Relaxed surfaces of Hf8C2N3 (C2/m)

Miller indices refer to the conventional cell with roughly a = 10.6 Å, b = 6.5 Å, c = 5.6 Å, beta = 91.2°. A slab's termination, or an adsorbate's site, needn't be the most stable one. Unless it was free, the lattice is the bulk crystal's, which may come from another functional.

A (221) slab (10 C, 40 Hf and 15 N atoms), relaxed in r2SCAN:
65
Lattice="6.194 0 0 -3.0192 12.4403 0 0 0 27.1977" pbc="T T F"
C 3.958 0.544 7.86
N 3.306 7.442 8.513
N -2.199 10.565 8.539
Hf 5.85 0.088 8.578
Hf 0.538 3.327 8.622
N 2.455 4.434 8.64
Hf 1.398 6.375 8.615
Hf 2.215 9.334 8.558
Hf 3.644 2.416 8.902
Hf -1.021 8.611 8.93
Hf -0.333 11.675 8.907
Hf 4.31 5.562 8.952
C 5.696 1.867 9.84
C 0.936 8.098 9.916
Hf -2.372 10.654 10.921
Hf 1.409 1.389 10.972
Hf 2.24 4.41 10.968
Hf 2.947 7.588 10.96
N 3.371 2.491 11.128
N 4.177 5.596 11.129
N -0.409 11.851 11.113
Hf -0.851 3.6 11.314
Hf 0.77 9.86 11.332
Hf 4.462 0.582 11.366
Hf -0.123 6.717 11.363
C 2.78 9.318 12.34
C 1.039 3.129 12.438
Hf 3.051 2.602 13.391
Hf 3.924 5.737 13.363
Hf -1.516 8.855 13.446
Hf -0.648 11.86 13.384
N 4.27 0.636 13.573
N -0.349 6.855 13.625
N 0.451 9.966 13.599
Hf -0.003 1.754 13.835
Hf 0.87 4.889 13.807
Hf 1.549 8.071 13.813
Hf 2.418 11.076 13.752
C 2.881 4.362 14.759
C -1.879 10.613 14.857
Hf 4.044 0.774 15.835
Hf -0.541 6.909 15.832
Hf 4.772 3.891 15.883
Hf 0.131 10.072 15.866
N -0.256 1.895 16.068
N 0.55 5 16.07
N 1.311 8.08 16.084
Hf 1.681 3.081 16.23
Hf 2.512 6.102 16.225
Hf -2.045 12.344 16.238
Hf 3.274 9.277 16.277
C -0.035 11.833 17.281
C 4.418 5.624 17.358
Hf -0.39 1.929 18.246
Hf 0.277 5.075 18.296
Hf 1.235 8.256 18.29
Hf 1.923 11.321 18.268
Hf 2.523 1.116 18.583
N 1.465 3.057 18.558
Hf 3.383 4.164 18.576
Hf 4.265 7.403 18.62
Hf -1.314 10.597 18.64
N 0.614 0.049 18.685
N 3.101 9.367 18.658
C -0.037 6.947 19.337

A (40-1) slab (10 C, 40 Hf and 15 N atoms), relaxed in r2SCAN with the first 24 atoms held:
65
Lattice="6.4628 0 0 -3.2314 12.1885 0 0 0 26.9462" pbc="T T F"
Hf -1.585 11.39 11.466
Hf 1.585 11.39 11.466
Hf 0 6.101 11.808
Hf 3.231 6.165 11.887
C 3.231 3.95 12.233
N 0 9.997 12.309
C 0 3.857 12.384
Hf 0 1.641 12.731
Hf 3.231 1.706 12.81
Hf -1.585 8.605 13.152
Hf 1.585 8.605 13.152
N 1.628 0.308 13.511
N 4.834 0.308 13.511
Hf 1.647 4.2 13.87
Hf 4.816 4.2 13.87
Hf 0 11.099 14.212
Hf 3.231 11.164 14.291
C 3.231 8.948 14.637
N 3.231 2.808 14.713
C 0 8.856 14.789
Hf 0 6.64 15.135
Hf 3.231 6.704 15.214
Hf 1.647 1.416 15.556
Hf 4.816 1.416 15.556
N 3.231 11.817 7.603
Hf 0 3.881 8.112
Hf 3.231 3.864 8.061
Hf -1.748 10.612 8.423
Hf 1.748 10.612 8.423
N 1.631 2.504 8.68
N 4.832 2.504 8.68
Hf 0 1.021 9.206
Hf -1.618 6.496 9.172
Hf 1.618 6.496 9.172
Hf 3.231 1.174 9.548
C 0 11.122 9.644
N 0 5.109 9.801
C 3.231 5.129 9.773
C 3.231 11.021 10.022
Hf 0 8.903 10.424
Hf 3.231 8.86 10.464
Hf 1.617 3.664 10.737
Hf 4.846 3.664 10.737
N -1.587 7.483 11.155
N 1.587 7.483 11.155
N 1.636 5.316 15.871
N 4.827 5.316 15.871
Hf -1.616 9.139 16.284
Hf 1.616 9.139 16.284
Hf 3.231 3.926 16.567
Hf 0 3.959 16.574
C 0 1.726 17.172
C 0 7.67 17.248
N 3.231 7.686 17.211
C 3.231 1.7 17.31
Hf 0 11.628 17.576
Hf 3.231 11.683 17.665
Hf -1.608 6.312 17.86
Hf 1.608 6.312 17.86
N -1.614 10.298 18.349
N 1.614 10.298 18.349
Hf 1.575 2.286 18.507
Hf 4.888 2.286 18.507
Hf 3.231 8.908 18.907
Hf 0 8.915 18.967

A (10-1) slab (10 C, 40 Hf and 15 N atoms), relaxed in r2SCAN with the first 26 atoms held:
65
Lattice="6.4628 0 0 0 11.8333 0 0 0 26.4719" pbc="T T F"
Hf 0 11.547 10.95
Hf 1.647 5.548 11.066
Hf 4.816 5.548 11.066
Hf 3.231 11.55 11.052
N 1.603 1.249 11.246
N 4.86 1.249 11.246
N 3.231 7.165 11.246
Hf 3.231 2.781 11.44
Hf 1.647 8.783 11.427
Hf 4.816 8.783 11.427
Hf 0 2.784 11.542
C 3.231 4.748 12.516
C 0 4.914 12.453
Hf 3.231 6.879 13.427
Hf 1.585 0.88 13.543
Hf 4.878 0.88 13.543
Hf 0 6.882 13.529
N 0 2.497 13.723
N 1.628 8.414 13.723
N 4.834 8.414 13.723
Hf 1.585 4.114 13.903
Hf 4.878 4.114 13.903
Hf 0 9.946 13.917
Hf 3.231 9.949 14.019
C 3.231 0.246 14.93
C 0 0.08 14.993
C 3.231 2.445 8.147
Hf 0 4.675 8.313
Hf 3.231 4.471 8.609
N 1.648 5.932 8.644
N 4.815 5.932 8.644
N 0 11.831 8.56
Hf 1.563 10.204 8.684
Hf 4.9 10.204 8.684
Hf 1.557 1.478 9.009
Hf 4.906 1.478 9.009
Hf 0 7.494 9.017
Hf 3.231 7.461 9.071
C 0 2.919 9.264
C 3.231 9.587 9.94
C 0 9.45 10.02
Hf 0 2.204 15.92
Hf 1.634 8.062 16.028
Hf 4.828 8.062 16.028
Hf 3.231 2.212 16.056
N 1.605 3.741 16.18
N 4.858 3.741 16.18
N 3.231 9.649 16.22
Hf 0 5.301 16.427
Hf 3.231 5.305 16.442
Hf 1.646 11.271 16.366
Hf 4.817 11.271 16.366
C 3.231 7.28 17.545
C 0 7.41 17.475
Hf 1.564 3.499 18.401
Hf 4.899 3.499 18.401
Hf 3.231 9.462 18.385
Hf 0 9.471 18.482
Hf 0 0.683 18.726
N 1.621 11.047 18.746
N 4.842 11.047 18.746
Hf 3.231 0.659 18.798
N 0 4.915 18.842
Hf 1.558 6.616 18.768
Hf 4.904 6.616 18.768

A (10-1) slab (10 C, 40 Hf and 15 N atoms), relaxed in r2SCAN:
65
Lattice="6.4628 0 0 0 11.8333 0 0 0 27.3193" pbc="T T F"
C 0 7.062 8.112
N 3.231 4.639 8.478
Hf 1.679 3.003 8.625
Hf 4.784 3.003 8.625
Hf 0 9.083 8.607
N 1.643 10.463 8.65
N 4.819 10.463 8.65
Hf 3.231 9.02 8.687
Hf 3.231 0.212 8.919
Hf 1.683 6.106 8.94
Hf 4.779 6.106 8.94
Hf 0 0.226 9.017
C 3.231 2.231 9.938
C 0 2.363 9.855
Hf 0 4.333 10.936
Hf 3.231 4.347 10.936
Hf 1.584 10.221 11.054
Hf 4.879 10.221 11.054
N 1.611 5.927 11.158
N 4.852 5.927 11.158
N 0 11.831 11.183
Hf 1.595 1.585 11.365
Hf 4.868 1.585 11.365
Hf 0 7.489 11.368
Hf 3.231 7.482 11.452
C 3.231 9.587 12.441
C 0 9.431 12.54
Hf 0 11.562 13.395
Hf 1.657 5.57 13.45
Hf 4.806 5.57 13.45
Hf 3.231 11.544 13.501
N 1.604 1.249 13.66
N 4.859 1.249 13.66
N 3.231 7.165 13.66
Hf 3.231 2.786 13.819
Hf 0 2.769 13.924
Hf 1.657 8.761 13.869
Hf 4.806 8.761 13.869
C 0 4.9 14.78
C 3.231 4.744 14.878
Hf 3.231 6.848 15.867
Hf 1.595 0.912 15.955
Hf 4.868 0.912 15.955
Hf 0 6.841 15.951
N 0 2.499 16.137
N 1.611 8.404 16.162
N 4.852 8.404 16.162
Hf 1.584 4.11 16.265
Hf 4.879 4.11 16.265
Hf 0 9.998 16.383
Hf 3.231 9.983 16.383
C 3.231 0.266 17.382
C 0 0.134 17.465
Hf 0 2.271 18.303
Hf 3.231 2.285 18.401
Hf 1.683 8.225 18.379
Hf 4.779 8.225 18.379
Hf 3.231 5.31 18.632
N 1.643 3.867 18.669
N 4.819 3.867 18.669
Hf 0 5.248 18.713
Hf 1.679 11.327 18.694
Hf 4.784 11.327 18.694
N 3.231 9.691 18.842
C 0 7.268 19.208

A (42-1) slab (12 C, 48 Hf and 18 N atoms), relaxed in r2SCAN:
78
Lattice="8.2411 0 0 -3.4561 11.914 0 0 0 25.4488" pbc="T T F"
C -0.835 3.78 7.619
Hf 1.258 4.599 7.738
Hf 2.157 7.808 7.716
Hf 3.611 10.517 7.669
Hf 0.073 1.691 7.766
C 1.309 9.78 7.791
N 2.139 0.835 7.964
N 3.24 3.879 8.114
N -2.716 9.785 8.091
Hf -0.747 8.951 8.223
Hf 5.298 3.071 8.322
Hf -1.564 5.839 8.29
Hf 0.581 11.88 8.269
Hf 2.459 2.378 9.459
Hf 4.807 8.369 9.51
Hf -2.23 11.412 9.521
Hf 3.652 5.432 9.565
C 2.783 7.479 9.736
N 4.52 1.599 9.769
N 5.735 4.545 9.766
N -1.354 7.496 9.805
C 0.315 1.551 9.92
Hf 6.505 0.669 10.132
Hf 1.923 9.633 10.148
Hf -0.415 3.664 10.15
Hf 0.693 6.686 10.211
Hf 3.753 0.189 11.424
Hf 6.122 6.067 11.362
Hf 4.895 3.179 11.457
Hf -0.96 9.081 11.487
N 1.128 8.249 11.738
C -1.735 11.17 11.708
N -0.08 5.263 11.757
C 3.993 5.254 11.811
N 2.331 11.194 11.77
Hf 3.188 7.368 12.022
Hf 0.841 1.357 12.073
Hf 1.956 4.369 12.112
Hf 4.376 10.376 12.161
Hf -0.83 3.85 13.337
Hf 1.535 9.757 13.288
Hf 6.178 0.85 13.427
Hf 0.284 6.862 13.376
C 5.374 2.965 13.638
N 1.206 2.956 13.692
N 3.58 8.938 13.678
C -0.596 8.963 13.741
N 4.782 11.884 13.711
Hf 4.471 5.039 13.992
Hf 5.613 8.03 14.025
Hf -1.371 11.052 13.962
Hf 3.244 2.152 14.087
Hf 0.432 1.533 15.238
Hf 1.54 4.555 15.299
Hf 2.862 7.55 15.317
Hf 3.988 10.499 15.301
C 0.811 6.668 15.529
N 2.48 0.722 15.644
C 6.583 0.74 15.712
N 3.632 3.674 15.683
N 4.846 6.62 15.68
Hf 5.714 2.787 15.884
Hf -0.1 8.72 15.927
Hf 1.104 11.764 15.939
Hf -1.333 5.841 15.99
Hf 4.068 5.147 17.127
Hf 2.69 2.38 17.159
Hf 5.329 8.253 17.18
Hf -1.583 11.182 17.226
N 6.127 4.34 17.335
N 0.385 10.347 17.358
N -1.014 7.384 17.485
Hf 7.209 0.411 17.733
Hf -0.132 3.62 17.711
Hf 1.052 6.528 17.683
C 4.601 10.353 17.657
C 1.96 4.439 17.83
Hf 2.299 9.616 17.78
